Relaxed structures from a DFT study of InMe3 adsorbed on hydroxylated rutile SnO2(110), with 4.7 terminal OH and 4.7 bridging OH per nm²

They can include metastable forms and reference structures, such as a clean host or a free molecule. Learned potentials proposed many of the starting structures, and made any amorphous part.

A slab (C3H33InO108Sn48), relaxed in r2SCAN+rVV10 with the first 90 atoms held:
193
Lattice="11.7086 0 0 4.0184 10.9974 0 0 0 36" pbc="T T F"
H 0.828 0.143 5.003
H 3.453 1.976 5.006
H 6.062 3.806 5
H 8.692 5.643 5.003
H 11.317 7.475 5.007
H 13.927 9.304 5.001
O 2.922 1.295 5.444
O 5.537 3.125 5.444
O 8.164 4.962 5.444
O 10.786 6.794 5.445
O 13.402 8.622 5.445
O 4.319 10.459 5.444
H 6.565 1.755 5.693
H 9.187 3.588 5.692
H 11.807 5.422 5.694
H 2.718 7.256 5.695
H 5.341 9.089 5.694
H 7.963 10.921 5.693
O 7.095 1.01 6.107
O 9.716 2.843 6.107
O 12.337 4.676 6.109
O 3.249 6.51 6.108
O 5.871 8.343 6.108
O 8.492 10.176 6.108
O 9.669 0.12 7.24
O 12.29 1.953 7.241
O 3.202 3.786 7.242
O 5.824 5.619 7.24
O 8.445 7.452 7.241
O 11.066 9.284 7.242
Sn 2.659 1.777 7.392
Sn 5.279 3.61 7.392
Sn 7.901 5.443 7.391
Sn 10.522 7.275 7.392
Sn 13.143 9.109 7.392
Sn 4.056 10.942 7.392
Sn 8.5 1.793 7.465
Sn 11.122 3.626 7.466
Sn 2.034 5.459 7.466
Sn 4.655 7.292 7.465
Sn 7.277 9.125 7.465
Sn 9.898 10.958 7.466
O 4.719 1.633 7.638
O 7.339 3.466 7.635
O 9.961 5.299 7.638
O 12.582 7.132 7.638
O 3.494 8.965 7.635
O 6.116 10.798 7.637
O 7.262 0.776 8.745
O 9.883 2.609 8.745
O 12.504 4.442 8.746
O 3.417 6.274 8.745
O 6.038 8.107 8.745
O 8.659 9.94 8.746
O 11.658 0.071 9.449
O 2.571 1.904 9.449
O 5.192 3.738 9.449
O 7.813 5.571 9.449
O 10.434 7.403 9.45
O 13.056 9.236 9.45
Sn 1.314 0.911 10.747
O 5.114 1.058 10.712
Sn 3.936 2.744 10.747
O 7.735 2.891 10.712
Sn 6.556 4.577 10.747
O 10.356 4.724 10.713
Sn 9.178 6.41 10.747
O 12.977 6.557 10.713
Sn 11.799 8.243 10.747
O 3.89 8.39 10.713
Sn 14.42 10.076 10.748
O 6.511 10.223 10.714
Sn 7.173 0.904 10.802
Sn 9.794 2.737 10.802
Sn 12.415 4.57 10.802
Sn 3.328 6.403 10.802
Sn 5.949 8.236 10.802
Sn 8.57 10.069 10.803
O 9.226 0.759 10.857
O 11.847 2.592 10.857
O 2.76 4.425 10.857
O 5.381 6.258 10.858
O 8.002 8.091 10.858
O 10.623 9.924 10.857
O 2.657 1.782 12.054
O 5.278 3.615 12.054
O 7.899 5.448 12.054
O 10.52 7.28 12.055
O 13.141 9.114 12.055
O 4.054 10.947 12.054
O 7.124 0.976 12.848
O 9.746 2.808 12.85
O 12.365 4.638 12.848
O 3.28 6.474 12.848
O 5.898 8.305 12.848
O 8.521 10.14 12.847
O 9.642 0.164 14.042
O 12.261 1.996 14.047
O 3.179 3.829 14.049
O 5.799 5.662 14.046
O 8.417 7.494 14.047
O 11.04 9.331 14.046
Sn 11.695 0.018 14.1
Sn 2.607 1.851 14.096
Sn 5.231 3.685 14.1
Sn 7.851 5.516 14.102
Sn 10.471 7.351 14.1
Sn 13.093 9.183 14.101
Sn 5.847 0.014 14.155
O 4.668 1.698 14.188
Sn 8.468 1.844 14.152
O 7.289 3.53 14.194
Sn 11.085 3.677 14.162
O 9.909 5.363 14.187
Sn 13.709 5.511 14.152
O 12.531 7.197 14.189
Sn 4.622 7.343 14.158
O 3.443 9.029 14.188
Sn 7.241 9.175 14.151
O 6.063 10.862 14.188
O 12.456 4.516 15.448
O 8.606 10.015 15.444
O 7.212 0.861 15.456
O 9.82 2.682 15.461
O 3.368 6.345 15.451
O 5.989 8.184 15.456
O 2.524 1.968 16.149
O 11.604 0.141 16.156
O 5.156 3.804 16.16
O 7.763 5.632 16.163
O 10.383 7.477 16.152
O 13.007 9.316 16.157
O 10.304 4.785 17.233
O 5.066 1.121 17.252
O 12.931 6.618 17.254
O 3.84 8.447 17.259
O 6.47 10.283 17.276
Sn 1.284 0.955 17.432
Sn 3.898 2.792 17.422
O 7.685 2.943 17.355
Sn 6.525 4.627 17.45
Sn 9.151 6.455 17.436
Sn 11.77 8.286 17.432
Sn 14.39 10.12 17.442
Sn 7.125 0.965 17.515
Sn 9.756 2.808 17.524
Sn 12.364 4.642 17.505
Sn 3.278 6.473 17.509
Sn 5.9 8.305 17.518
Sn 8.523 10.134 17.494
O 11.834 2.629 17.633
O 10.599 9.957 17.633
O 9.195 0.8 17.694
O 2.733 4.465 17.651
O 5.356 6.296 17.66
O 7.981 8.131 17.663
O 2.685 1.75 18.788
O 5.277 3.593 18.797
O 7.926 5.423 18.801
O 10.557 7.237 18.79
O 13.17 9.072 18.793
O 4.092 10.904 18.787
H 3.212 1.016 19.215
H 11.093 6.488 19.198
H 13.697 8.33 19.216
H 4.618 10.16 19.214
H 5.773 2.864 19.25
H 8.436 4.706 19.266
O 12.08 5.12 19.445
O 8.338 10.669 19.441
O 6.697 1.28 19.496
O 9.629 3.366 19.455
O 3.021 6.959 19.454
O 5.628 8.788 19.458
H 5.974 0.652 19.71
H 11.476 4.465 19.831
H 2.517 6.274 19.915
H 5.099 8.108 19.901
H 7.957 9.975 19.995
H 9.485 2.641 20.082
H 9.729 0.427 20.436
H 6.416 4.081 21.187
C 9.583 0.841 21.436
H 10.373 1.57 21.63
In 7.531 1.575 21.695
H 8.1 4.298 21.691
C 7.189 3.725 21.872
H 10.21 10.179 21.938
H 9.722 0.019 22.142
H 5.05 0.494 22.285
C 6.071 0.143 22.441
H 6.847 3.95 22.884
H 10.228 10.977 23.511

A slab (C3H33InO108Sn48), relaxed in r2SCAN+rVV10 with the first 90 atoms held:
193
Lattice="11.7086 0 0 4.0184 10.9974 0 0 0 36" pbc="T T F"
H 0.828 0.143 5.003
H 3.453 1.976 5.006
H 6.062 3.806 5
H 8.692 5.643 5.003
H 11.317 7.475 5.007
H 13.927 9.304 5.001
O 2.922 1.295 5.444
O 5.537 3.125 5.444
O 8.164 4.962 5.444
O 10.786 6.794 5.445
O 13.402 8.622 5.445
O 4.319 10.459 5.444
H 6.565 1.755 5.693
H 9.187 3.588 5.692
H 11.807 5.422 5.694
H 2.718 7.256 5.695
H 5.341 9.089 5.694
H 7.963 10.921 5.693
O 7.095 1.01 6.107
O 9.716 2.843 6.107
O 12.337 4.676 6.109
O 3.249 6.51 6.108
O 5.871 8.343 6.108
O 8.492 10.176 6.108
O 9.669 0.12 7.24
O 12.29 1.953 7.241
O 3.202 3.786 7.242
O 5.824 5.619 7.24
O 8.445 7.452 7.241
O 11.066 9.284 7.242
Sn 2.659 1.777 7.392
Sn 5.279 3.61 7.392
Sn 7.901 5.443 7.391
Sn 10.522 7.275 7.392
Sn 13.143 9.109 7.392
Sn 4.056 10.942 7.392
Sn 8.5 1.793 7.465
Sn 11.122 3.626 7.466
Sn 2.034 5.459 7.466
Sn 4.655 7.292 7.465
Sn 7.277 9.125 7.465
Sn 9.898 10.958 7.466
O 4.719 1.633 7.638
O 7.339 3.466 7.635
O 9.961 5.299 7.638
O 12.582 7.132 7.638
O 3.494 8.965 7.635
O 6.116 10.798 7.637
O 7.262 0.776 8.745
O 9.883 2.609 8.745
O 12.504 4.442 8.746
O 3.417 6.274 8.745
O 6.038 8.107 8.745
O 8.659 9.94 8.746
O 11.658 0.071 9.449
O 2.571 1.904 9.449
O 5.192 3.738 9.449
O 7.813 5.571 9.449
O 10.434 7.403 9.45
O 13.056 9.236 9.45
Sn 1.314 0.911 10.747
O 5.114 1.058 10.712
Sn 3.936 2.744 10.747
O 7.735 2.891 10.712
Sn 6.556 4.577 10.747
O 10.356 4.724 10.713
Sn 9.178 6.41 10.747
O 12.977 6.557 10.713
Sn 11.799 8.243 10.747
O 3.89 8.39 10.713
Sn 14.42 10.076 10.748
O 6.511 10.223 10.714
Sn 7.173 0.904 10.802
Sn 9.794 2.737 10.802
Sn 12.415 4.57 10.802
Sn 3.328 6.403 10.802
Sn 5.949 8.236 10.802
Sn 8.57 10.069 10.803
O 9.226 0.759 10.857
O 11.847 2.592 10.857
O 2.76 4.425 10.857
O 5.381 6.258 10.858
O 8.002 8.091 10.858
O 10.623 9.924 10.857
O 2.657 1.782 12.054
O 5.278 3.615 12.054
O 7.899 5.448 12.054
O 10.52 7.28 12.055
O 13.141 9.114 12.055
O 4.054 10.947 12.054
O 7.125 0.975 12.848
O 9.743 2.807 12.848
O 12.366 4.642 12.847
O 3.278 6.476 12.848
O 5.9 8.308 12.85
O 8.52 10.138 12.848
O 9.643 0.165 14.046
O 12.262 1.996 14.046
O 3.176 3.833 14.045
O 5.796 5.663 14.042
O 8.415 7.496 14.048
O 11.041 9.328 14.049
Sn 11.695 0.019 14.102
Sn 2.607 1.853 14.099
Sn 5.229 3.685 14.1
Sn 7.849 5.517 14.1
Sn 10.47 7.351 14.097
Sn 13.094 9.184 14.101
Sn 5.845 0.013 14.152
O 4.667 1.7 14.189
Sn 8.467 1.846 14.158
O 7.288 3.531 14.188
Sn 11.085 3.678 14.15
O 9.908 5.364 14.189
Sn 13.71 5.514 14.154
O 12.531 7.198 14.188
Sn 4.623 7.344 14.152
O 3.444 9.03 14.195
Sn 7.24 9.177 14.162
O 6.063 10.863 14.187
O 12.451 4.517 15.444
O 8.61 10.016 15.448
O 7.212 0.848 15.451
O 9.833 2.686 15.456
O 3.366 6.361 15.456
O 5.974 8.182 15.461
O 10.386 7.468 16.15
O 11.607 0.135 16.163
O 2.519 1.98 16.152
O 5.142 3.818 16.156
O 7.757 5.641 16.156
O 13.019 9.305 16.16
O 6.457 10.286 17.233
O 5.066 1.121 17.254
O 7.684 2.95 17.259
O 10.314 4.786 17.275
O 12.929 6.621 17.252
Sn 1.287 0.958 17.436
Sn 3.906 2.789 17.432
Sn 6.525 4.623 17.441
Sn 9.146 6.455 17.432
Sn 11.761 8.292 17.422
O 3.839 8.443 17.355
Sn 14.387 10.127 17.45
Sn 7.122 0.976 17.509
Sn 9.744 2.808 17.517
Sn 12.367 4.637 17.493
Sn 3.278 6.466 17.515
Sn 5.91 8.309 17.524
Sn 8.518 10.143 17.505
O 2.734 4.46 17.634
O 7.988 8.129 17.633
O 9.2 0.799 17.66
O 11.825 2.634 17.663
O 5.349 6.301 17.694
O 10.595 9.965 17.651
O 2.692 1.741 18.789
O 5.305 3.575 18.793
O 7.936 5.407 18.787
O 10.548 7.25 18.788
O 13.14 9.093 18.797
O 4.079 10.924 18.801
H 3.228 0.991 19.198
H 5.833 2.833 19.216
H 8.462 4.663 19.214
H 11.075 6.517 19.215
H 13.636 8.364 19.25
H 4.589 10.207 19.267
O 12.181 5.172 19.441
O 8.234 10.621 19.445
O 6.865 1.462 19.454
O 9.472 3.291 19.458
O 2.85 6.783 19.496
O 5.784 8.866 19.455
H 13.837 6.155 19.711
H 7.629 9.965 19.831
H 6.36 0.777 19.915
H 8.944 2.612 19.901
H 11.798 4.479 19.994
H 5.64 8.141 20.082
H 5.868 5.918 20.438
H 14.306 9.602 21.165
C 5.728 6.338 21.436
H 6.525 7.062 21.625
In 3.683 7.089 21.695
H 4.274 9.806 21.699
C 15.064 9.242 21.864
H 2.325 4.706 21.957
H 5.863 5.519 22.147
H 12.9 6.032 22.283
C 2.209 5.674 22.448
H 14.704 9.471 22.87
H 2.34 5.523 23.521

A slab (C3H33InO108Sn48), relaxed in r2SCAN+rVV10 with the first 90 atoms held:
193
Lattice="11.7086 0 0 4.0184 10.9974 0 0 0 36" pbc="T T F"
H 0.828 0.143 5.003
H 3.453 1.976 5.006
H 6.062 3.806 5
H 8.692 5.643 5.003
H 11.317 7.475 5.007
H 13.927 9.304 5.001
O 2.922 1.295 5.444
O 5.537 3.125 5.444
O 8.164 4.962 5.444
O 10.786 6.794 5.445
O 13.402 8.622 5.445
O 4.319 10.459 5.444
H 6.565 1.755 5.693
H 9.187 3.588 5.692
H 11.807 5.422 5.694
H 2.718 7.256 5.695
H 5.341 9.089 5.694
H 7.963 10.921 5.693
O 7.095 1.01 6.107
O 9.716 2.843 6.107
O 12.337 4.676 6.109
O 3.249 6.51 6.108
O 5.871 8.343 6.108
O 8.492 10.176 6.108
O 9.669 0.12 7.24
O 12.29 1.953 7.241
O 3.202 3.786 7.242
O 5.824 5.619 7.24
O 8.445 7.452 7.241
O 11.066 9.284 7.242
Sn 2.659 1.777 7.392
Sn 5.279 3.61 7.392
Sn 7.901 5.443 7.391
Sn 10.522 7.275 7.392
Sn 13.143 9.109 7.392
Sn 4.056 10.942 7.392
Sn 8.5 1.793 7.465
Sn 11.122 3.626 7.466
Sn 2.034 5.459 7.466
Sn 4.655 7.292 7.465
Sn 7.277 9.125 7.465
Sn 9.898 10.958 7.466
O 4.719 1.633 7.638
O 7.339 3.466 7.635
O 9.961 5.299 7.638
O 12.582 7.132 7.638
O 3.494 8.965 7.635
O 6.116 10.798 7.637
O 7.262 0.776 8.745
O 9.883 2.609 8.745
O 12.504 4.442 8.746
O 3.417 6.274 8.745
O 6.038 8.107 8.745
O 8.659 9.94 8.746
O 11.658 0.071 9.449
O 2.571 1.904 9.449
O 5.192 3.738 9.449
O 7.813 5.571 9.449
O 10.434 7.403 9.45
O 13.056 9.236 9.45
Sn 1.314 0.911 10.747
O 5.114 1.058 10.712
Sn 3.936 2.744 10.747
O 7.735 2.891 10.712
Sn 6.556 4.577 10.747
O 10.356 4.724 10.713
Sn 9.178 6.41 10.747
O 12.977 6.557 10.713
Sn 11.799 8.243 10.747
O 3.89 8.39 10.713
Sn 14.42 10.076 10.748
O 6.511 10.223 10.714
Sn 7.173 0.904 10.802
Sn 9.794 2.737 10.802
Sn 12.415 4.57 10.802
Sn 3.328 6.403 10.802
Sn 5.949 8.236 10.802
Sn 8.57 10.069 10.803
O 9.226 0.759 10.857
O 11.847 2.592 10.857
O 2.76 4.425 10.857
O 5.381 6.258 10.858
O 8.002 8.091 10.858
O 10.623 9.924 10.857
O 2.657 1.782 12.054
O 5.278 3.615 12.054
O 7.899 5.448 12.054
O 10.52 7.28 12.055
O 13.141 9.114 12.055
O 4.054 10.947 12.054
O 7.123 0.977 12.848
O 9.746 2.809 12.85
O 12.365 4.639 12.848
O 3.28 6.474 12.848
O 5.897 8.305 12.848
O 8.521 10.141 12.847
O 9.642 0.164 14.042
O 12.261 1.997 14.047
O 3.178 3.829 14.049
O 5.798 5.663 14.046
O 8.417 7.495 14.046
O 11.04 9.331 14.046
Sn 11.694 0.018 14.1
Sn 2.607 1.852 14.097
Sn 5.231 3.685 14.101
Sn 7.85 5.517 14.102
Sn 10.471 7.351 14.099
Sn 7.24 9.176 14.15
Sn 13.093 9.184 14.101
Sn 5.847 0.015 14.154
O 4.668 1.699 14.188
Sn 8.468 1.845 14.152
O 7.289 3.53 14.194
Sn 11.085 3.678 14.162
O 9.908 5.364 14.186
Sn 13.709 5.511 14.152
O 12.531 7.198 14.189
Sn 4.622 7.344 14.159
O 3.443 9.029 14.188
O 6.063 10.862 14.189
O 12.457 4.515 15.449
O 8.605 10.016 15.443
O 7.213 0.86 15.455
O 9.82 2.683 15.461
O 3.368 6.345 15.451
O 5.988 8.185 15.455
O 11.603 0.143 16.157
O 2.522 1.97 16.151
O 5.156 3.806 16.162
O 7.763 5.633 16.162
O 10.383 7.476 16.151
O 13.006 9.318 16.156
O 10.304 4.787 17.231
O 5.065 1.122 17.251
O 12.931 6.619 17.254
O 3.839 8.448 17.257
O 6.469 10.285 17.276
Sn 1.282 0.957 17.434
Sn 3.899 2.792 17.425
O 7.682 2.942 17.352
Sn 9.15 6.457 17.434
Sn 11.77 8.287 17.431
Sn 14.389 10.121 17.442
Sn 7.125 0.963 17.512
Sn 9.753 2.811 17.523
Sn 6.525 4.629 17.451
Sn 12.364 4.643 17.505
Sn 3.279 6.473 17.509
Sn 5.899 8.307 17.517
Sn 8.522 10.135 17.491
O 11.83 2.63 17.64
O 10.597 9.955 17.625
O 9.197 0.803 17.695
O 2.732 4.465 17.652
O 5.356 6.298 17.659
O 7.979 8.133 17.663
O 2.684 1.751 18.79
O 5.277 3.6 18.8
O 7.932 5.419 18.799
O 10.555 7.24 18.788
O 13.168 9.075 18.793
O 4.093 10.902 18.787
H 3.209 1.018 19.218
H 8.457 4.692 19.241
H 11.091 6.491 19.199
H 13.696 8.332 19.216
H 4.62 10.157 19.212
H 5.769 2.886 19.274
O 12.082 5.124 19.446
O 8.341 10.673 19.439
O 6.701 1.252 19.493
O 9.606 3.385 19.453
O 3.022 6.963 19.454
O 5.622 8.787 19.457
H 5.964 0.633 19.687
H 11.481 4.469 19.837
H 2.519 6.277 19.917
H 5.09 8.108 19.897
H 7.984 9.973 20.002
H 9.444 2.668 20.085
H 9.868 0.566 20.463
H 7.416 4.186 21.285
C 9.643 0.939 21.465
In 7.517 1.431 21.7
H 10.344 1.742 21.704
H 10.421 9.916 21.695
H 5.808 3.608 21.753
C 6.878 3.502 21.944
H 9.847 0.119 22.157
H 5.19 0.055 22.318
C 10.265 10.781 22.344
H 7.063 3.825 22.97
H 10.51 10.481 23.364

A slab (C3H33InO108Sn48), relaxed in r2SCAN+rVV10 with the first 90 atoms held:
193
Lattice="11.7086 0 0 4.0184 10.9974 0 0 0 36" pbc="T T F"
H 0.828 0.143 5.003
H 3.453 1.976 5.006
H 6.062 3.806 5
H 8.692 5.643 5.003
H 11.317 7.475 5.007
H 13.927 9.304 5.001
O 2.922 1.295 5.444
O 5.537 3.125 5.444
O 8.164 4.962 5.444
O 10.786 6.794 5.445
O 13.402 8.622 5.445
O 4.319 10.459 5.444
H 6.565 1.755 5.693
H 9.187 3.588 5.692
H 11.807 5.422 5.694
H 2.718 7.256 5.695
H 5.341 9.089 5.694
H 7.963 10.921 5.693
O 7.095 1.01 6.107
O 9.716 2.843 6.107
O 12.337 4.676 6.109
O 3.249 6.51 6.108
O 5.871 8.343 6.108
O 8.492 10.176 6.108
O 9.669 0.12 7.24
O 12.29 1.953 7.241
O 3.202 3.786 7.242
O 5.824 5.619 7.24
O 8.445 7.452 7.241
O 11.066 9.284 7.242
Sn 2.659 1.777 7.392
Sn 5.279 3.61 7.392
Sn 7.901 5.443 7.391
Sn 10.522 7.275 7.392
Sn 13.143 9.109 7.392
Sn 4.056 10.942 7.392
Sn 8.5 1.793 7.465
Sn 11.122 3.626 7.466
Sn 2.034 5.459 7.466
Sn 4.655 7.292 7.465
Sn 7.277 9.125 7.465
Sn 9.898 10.958 7.466
O 4.719 1.633 7.638
O 7.339 3.466 7.635
O 9.961 5.299 7.638
O 12.582 7.132 7.638
O 3.494 8.965 7.635
O 6.116 10.798 7.637
O 7.262 0.776 8.745
O 9.883 2.609 8.745
O 12.504 4.442 8.746
O 3.417 6.274 8.745
O 6.038 8.107 8.745
O 8.659 9.94 8.746
O 11.658 0.071 9.449
O 2.571 1.904 9.449
O 5.192 3.738 9.449
O 7.813 5.571 9.449
O 10.434 7.403 9.45
O 13.056 9.236 9.45
Sn 1.314 0.911 10.747
O 5.114 1.058 10.712
Sn 3.936 2.744 10.747
O 7.735 2.891 10.712
Sn 6.556 4.577 10.747
O 10.356 4.724 10.713
Sn 9.178 6.41 10.747
O 12.977 6.557 10.713
Sn 11.799 8.243 10.747
O 3.89 8.39 10.713
Sn 14.42 10.076 10.748
O 6.511 10.223 10.714
Sn 7.173 0.904 10.802
Sn 9.794 2.737 10.802
Sn 12.415 4.57 10.802
Sn 3.328 6.403 10.802
Sn 5.949 8.236 10.802
Sn 8.57 10.069 10.803
O 9.226 0.759 10.857
O 11.847 2.592 10.857
O 2.76 4.425 10.857
O 5.381 6.258 10.858
O 8.002 8.091 10.858
O 10.623 9.924 10.857
O 2.657 1.782 12.054
O 5.278 3.615 12.054
O 7.899 5.448 12.054
O 10.52 7.28 12.055
O 13.141 9.114 12.055
O 4.054 10.947 12.054
O 7.122 0.979 12.844
O 9.743 2.812 12.846
O 12.368 4.642 12.848
O 3.279 6.474 12.85
O 5.899 8.306 12.85
O 8.516 10.14 12.847
O 9.642 0.165 14.038
O 12.262 1.997 14.042
O 3.179 3.833 14.048
O 5.795 5.66 14.048
O 8.416 7.496 14.044
O 11.04 9.33 14.04
Sn 5.843 0.011 14.146
Sn 11.694 0.019 14.101
Sn 8.468 1.847 14.149
Sn 2.606 1.854 14.1
Sn 5.229 3.685 14.105
Sn 7.849 5.519 14.1
Sn 10.47 7.352 14.098
Sn 13.092 9.185 14.101
O 4.667 1.7 14.193
O 7.286 3.531 14.193
Sn 11.088 3.679 14.152
O 9.908 5.364 14.19
Sn 13.71 5.514 14.158
O 12.531 7.198 14.187
Sn 4.621 7.344 14.157
O 3.443 9.03 14.193
Sn 7.239 9.177 14.161
O 6.063 10.864 14.189
O 7.213 0.846 15.439
O 9.832 2.682 15.45
O 12.456 4.509 15.448
O 8.612 10.016 15.448
O 3.37 6.349 15.46
O 5.984 8.175 15.457
O 10.382 7.481 16.15
O 11.6 0.146 16.157
O 2.515 1.988 16.154
O 5.139 3.815 16.178
O 7.756 5.648 16.157
O 13.007 9.314 16.156
O 12.919 6.617 17.23
O 6.459 10.29 17.224
O 5.066 1.128 17.257
O 7.677 2.954 17.253
O 10.302 4.786 17.255
O 3.846 8.452 17.292
Sn 1.28 0.96 17.431
Sn 3.898 2.791 17.443
Sn 6.527 4.631 17.444
Sn 9.146 6.462 17.43
Sn 11.765 8.292 17.432
Sn 14.387 10.124 17.445
Sn 7.127 0.968 17.483
Sn 9.741 2.811 17.508
Sn 12.36 4.645 17.5
Sn 3.27 6.479 17.52
Sn 5.903 8.315 17.518
Sn 8.515 10.146 17.505
O 7.979 8.133 17.647
O 9.199 0.802 17.657
O 11.82 2.639 17.666
O 2.734 4.464 17.674
O 5.352 6.3 17.698
O 10.593 9.968 17.655
O 2.692 1.73 18.785
O 7.938 5.404 18.793
O 10.545 7.248 18.786
O 13.166 9.071 18.791
O 4.083 10.915 18.794
O 5.332 3.547 18.855
H 3.228 0.979 19.196
H 5.9 2.754 19.173
H 8.47 4.653 19.205
H 11.075 6.499 19.201
H 13.69 8.311 19.203
H 4.617 10.182 19.224
O 6.869 1.488 19.421
O 12.098 5.178 19.435
O 5.736 8.899 19.444
O 8.233 10.629 19.447
O 9.462 3.294 19.453
O 2.919 6.935 19.453
H 2.343 6.26 19.845
H 7.638 9.971 19.842
H 6.376 0.819 19.916
H 8.923 2.614 19.885
H 11.666 4.479 19.945
H 5.507 8.178 20.053
H 2.361 3.874 20.388
H 6.286 6.359 20.472
H 4.742 6.916 21.211
C 5.609 6.262 21.322
C 2.759 3.802 21.399
In 4.888 4.212 21.426
H 2.548 2.801 21.776
H 7.255 2.788 21.797
H 2.235 4.531 22.021
H 5.883 1.699 22.088
C 6.254 2.716 22.222
H 6.16 6.525 22.227
H 6.332 2.903 23.296

A slab (C3H33InO108Sn48), relaxed in r2SCAN+rVV10 with the first 90 atoms held:
193
Lattice="11.7086 0 0 4.0184 10.9974 0 0 0 36" pbc="T T F"
H 0.828 0.143 5.003
H 3.453 1.976 5.006
H 6.062 3.806 5
H 8.692 5.643 5.003
H 11.317 7.475 5.007
H 13.927 9.304 5.001
O 2.922 1.295 5.444
O 5.537 3.125 5.444
O 8.164 4.962 5.444
O 10.786 6.794 5.445
O 13.402 8.622 5.445
O 4.319 10.459 5.444
H 6.565 1.755 5.693
H 9.187 3.588 5.692
H 11.807 5.422 5.694
H 2.718 7.256 5.695
H 5.341 9.089 5.694
H 7.963 10.921 5.693
O 7.095 1.01 6.107
O 9.716 2.843 6.107
O 12.337 4.676 6.109
O 3.249 6.51 6.108
O 5.871 8.343 6.108
O 8.492 10.176 6.108
O 9.669 0.12 7.24
O 12.29 1.953 7.241
O 3.202 3.786 7.242
O 5.824 5.619 7.24
O 8.445 7.452 7.241
O 11.066 9.284 7.242
Sn 2.659 1.777 7.392
Sn 5.279 3.61 7.392
Sn 7.901 5.443 7.391
Sn 10.522 7.275 7.392
Sn 13.143 9.109 7.392
Sn 4.056 10.942 7.392
Sn 8.5 1.793 7.465
Sn 11.122 3.626 7.466
Sn 2.034 5.459 7.466
Sn 4.655 7.292 7.465
Sn 7.277 9.125 7.465
Sn 9.898 10.958 7.466
O 4.719 1.633 7.638
O 7.339 3.466 7.635
O 9.961 5.299 7.638
O 12.582 7.132 7.638
O 3.494 8.965 7.635
O 6.116 10.798 7.637
O 7.262 0.776 8.745
O 9.883 2.609 8.745
O 12.504 4.442 8.746
O 3.417 6.274 8.745
O 6.038 8.107 8.745
O 8.659 9.94 8.746
O 11.658 0.071 9.449
O 2.571 1.904 9.449
O 5.192 3.738 9.449
O 7.813 5.571 9.449
O 10.434 7.403 9.45
O 13.056 9.236 9.45
Sn 1.314 0.911 10.747
O 5.114 1.058 10.712
Sn 3.936 2.744 10.747
O 7.735 2.891 10.712
Sn 6.556 4.577 10.747
O 10.356 4.724 10.713
Sn 9.178 6.41 10.747
O 12.977 6.557 10.713
Sn 11.799 8.243 10.747
O 3.89 8.39 10.713
Sn 14.42 10.076 10.748
O 6.511 10.223 10.714
Sn 7.173 0.904 10.802
Sn 9.794 2.737 10.802
Sn 12.415 4.57 10.802
Sn 3.328 6.403 10.802
Sn 5.949 8.236 10.802
Sn 8.57 10.069 10.803
O 9.226 0.759 10.857
O 11.847 2.592 10.857
O 2.76 4.425 10.857
O 5.381 6.258 10.858
O 8.002 8.091 10.858
O 10.623 9.924 10.857
O 2.657 1.782 12.054
O 5.278 3.615 12.054
O 7.899 5.448 12.054
O 10.52 7.28 12.055
O 13.141 9.114 12.055
O 4.054 10.947 12.054
O 7.127 0.969 12.856
O 9.762 2.801 12.865
O 12.361 4.628 12.865
O 3.287 6.473 12.861
O 5.906 8.307 12.867
O 8.518 10.129 12.863
Sn 5.842 0.009 14.144
Sn 11.7 0.009 14.1
O 9.647 0.162 14.107
Sn 2.607 1.844 14.079
Sn 8.477 1.848 14.142
O 12.257 1.996 14.111
Sn 5.245 3.688 14.075
O 3.181 3.829 14.11
Sn 7.851 5.506 14.119
Sn 13.709 5.509 14.13
O 5.801 5.672 14.08
Sn 10.472 7.344 14.103
O 8.415 7.486 14.13
Sn 13.095 9.179 14.103
O 11.042 9.324 14.11
O 4.669 1.7 14.246
O 7.297 3.523 14.197
Sn 11.082 3.675 14.178
O 9.911 5.361 14.249
O 12.533 7.193 14.245
Sn 4.63 7.348 14.157
O 3.441 9.022 14.237
Sn 7.239 9.171 14.173
O 6.066 10.859 14.222
O 7.225 0.857 15.457
O 9.786 2.727 15.524
O 12.45 4.557 15.492
O 3.344 6.363 15.483
O 5.953 8.211 15.519
O 8.61 10.012 15.482
O 5.221 3.825 16.143
O 11.625 0.108 16.196
O 2.522 1.943 16.162
O 7.756 5.56 16.237
O 10.411 7.429 16.213
O 13.03 9.273 16.22
O 5.115 1.078 17.282
Sn 3.991 2.733 17.279
O 6.484 10.311 17.381
Sn 7.155 0.929 17.468
Sn 1.281 0.963 17.459
O 7.643 2.916 17.528
Sn 12.376 4.602 17.512
O 10.343 4.809 17.484
Sn 9.115 6.449 17.461
Sn 3.313 6.467 17.492
Sn 11.764 8.281 17.468
O 3.809 8.44 17.491
Sn 8.537 10.111 17.521
Sn 14.391 10.145 17.476
Sn 9.737 2.816 17.58
Sn 6.478 4.61 17.575
O 12.953 6.603 17.565
Sn 5.905 8.329 17.574
O 11.817 2.613 17.664
O 2.768 4.408 17.698
O 7.978 8.131 17.722
O 10.614 9.958 17.725
O 9.189 0.803 17.773
O 5.358 6.323 17.76
O 2.723 1.852 18.836
O 5.091 3.601 18.831
O 7.929 5.415 18.899
O 10.489 7.314 18.878
O 13.097 9.191 18.886
O 4.092 10.934 18.865
H 3.241 1.111 19.257
H 8.463 4.69 19.316
H 4.624 10.198 19.282
H 10.937 6.635 19.405
H 6.11 2.134 19.539
H 13.577 8.621 19.5
O 5.723 8.827 19.546
O 8.373 10.706 19.497
O 6.577 1.264 19.611
O 9.629 3.268 19.571
O 12.581 4.626 19.601
O 3.183 6.33 19.627
H 5.846 0.609 19.782
H 13.956 6.476 19.83
In 3.156 4.146 19.931
H 11.901 4.042 19.973
H 5.331 8.1 20.044
H 7.901 10.034 20.009
H 9.254 2.534 20.071
H 5.831 5.858 20.538
H 7.693 4.425 21.499
C 6.038 5.823 21.61
H 6.125 3.652 21.704
H 6.667 6.685 21.841
H 3.847 2.436 21.886
C 3.205 3.316 21.899
C 6.724 4.519 21.992
H 5.091 5.953 22.14
H 2.191 3.023 22.168
H 3.587 4.037 22.619
H 6.896 4.458 23.069

The free adsorbate (C3H9In), relaxed in r2SCAN+rVV10:
13
C3H9In
In 0.01 0.009 -0.001
C -1.571 -1.378 0.532
H -2.558 -0.955 0.345
H -1.5 -1.608 1.598
H -1.472 -2.314 -0.016
C 1.985 -0.752 -0.47
H 2.757 -0.01 -0.27
H 2.029 -1.004 -1.533
H 2.204 -1.658 0.095
C -0.404 2.137 -0.062
H -1.149 2.347 -0.833
H -0.822 2.466 0.891
H 0.491 2.72 -0.274
